Relaxed crystal structures

K2MnCl5 (Pnma), relaxed in r2SCAN+U:
{"group": "Pnma", "cell": {"a": 7.004, "b": 9.587, "c": 12.39}, "sites": [["K", "4c", 0.0167, 0.25, 0.38], ["K", "4c", 0.9206, 0.25, 0.7372], ["Mn", "4a", 0, 0, 0], ["Cl", "4c", 0.1477, 0.25, -0.032], ["Cl", "8d", 0.2913, 0.9339, 0.0747], ["Cl", "8d", 0.8867, 0.052, 0.1702]]}

Cs2MnCl5 (Pnma), relaxed in r2SCAN+U:
{"group": "Pnma", "cell": {"a": 7.601, "b": 9.99, "c": 12.899}, "sites": [["Cs", "4c", 0.0133, 0.25, 0.373], ["Cs", "4c", 0.9082, 0.25, 0.7202], ["Mn", "4a", 0, 0, 0], ["Cl", "4c", 0.1122, 0.25, -0.0152], ["Cl", "8d", 0.2723, 0.943, 0.0714], ["Cl", "8d", 0.8873, 0.0353, 0.1645]]}

MnMoCl6 (R-3), relaxed in r2SCAN+U:
{"group": "R-3", "cell": {"a": 6.187, "c": 16.849}, "sites": [["Mo", "3a", 0, 0, 0], ["Mn", "3b", 0, 0, 0.5], ["Cl", "18f", 0.3174, 0.3182, 0.0818]]}

MnTcCl6 (R-3), relaxed in r2SCAN+U:
{"group": "R-3", "cell": {"a": 6.127, "c": 16.74}, "sites": [["Tc", "3a", 0, 0, 0], ["Mn", "3b", 0, 0, 0.5], ["Cl", "18f", 0.3166, 0.3165, 0.0809]]}

MnMoCl6 (P1), relaxed in r2SCAN+U:
{"group": "P1", "cell": {"a": 6.323, "b": 6.33, "c": 6.361, "alpha": 71.53, "beta": 80.7, "gamma": 61.1}, "sites": [["Mn", "1a", 0, 0, 0], ["Mo", "1a", 0.6573, 0.658, 0.0001], ["Cl", "1a", 0.3434, 0.6056, 0.2333], ["Cl", "1a", 0.3441, 0.0352, 0.7658], ["Cl", "1a", 0.6774, 0.4185, 0.7704], ["Cl", "1a", 0.6776, 0.8902, 0.2254], ["Cl", "1a", 0.9608, 0.2696, 0.233], ["Cl", "1a", 0.962, 0.7516, 0.7729]]}

MnTiCl5 (C2/m), relaxed in r2SCAN+U:
{"group": "C2/m", "cell": {"a": 6.355, "b": 18.278, "c": 6.398, "beta": 108.13}, "sites": [["Mn", "4g", 0, 0.1961, 0], ["Ti", "4g", 0, 0.4045, 0], ["Cl", "4i", 0.7183, 0, 0.2326], ["Cl", "8j", 0.7341, 0.1974, 0.2278], ["Cl", "8j", 0.7637, 0.3959, 0.2246]]}

MnVCl5 (C2/m), relaxed in r2SCANh:
{"group": "C2/m", "cell": {"a": 6.328, "b": 17.924, "c": 6.389, "beta": 108.06}, "sites": [["Mn", "4g", 0, 0.1942, 0], ["V", "4g", 0, 0.4033, 0], ["Cl", "4i", 0.712, 0, 0.222], ["Cl", "8j", 0.7309, 0.1955, 0.2256], ["Cl", "8j", 0.7672, 0.3964, 0.2231]]}

MnTiCl5 (C2/m), relaxed in r2SCAN+U:
{"group": "C2/m", "cell": {"a": 6.347, "b": 18.268, "c": 6.1, "beta": 89.59}, "sites": [["Mn", "4g", 0, 0.1958, 0], ["Ti", "4g", 0, 0.4044, 0], ["Cl", "4i", 0.6463, 0, 0.23], ["Cl", "8j", 0.6612, 0.1975, 0.2268], ["Cl", "8j", 0.6921, 0.396, 0.2255]]}

MnTiCl5 (I41/a), relaxed in r2SCAN+U:
{"group": "I4_1/a", "origin": 2, "cell": {"a": 16.589, "c": 10.355}, "sites": [["Ti", "16f", 0.2008, 0.1007, -0.0015], ["Mn", "16f", 0.4012, 0.2012, 0.006], ["Cl", "16f", 0.1625, 0.9584, 0.9826], ["Cl", "16f", 0.9356, 0.8533, 0.0059], ["Cl", "16f", 0.3468, 0.0522, 0.0047], ["Cl", "16f", 0.5499, 0.156, 0.9935], ["Cl", "16f", 0.7476, 0.7671, 1.0071]]}
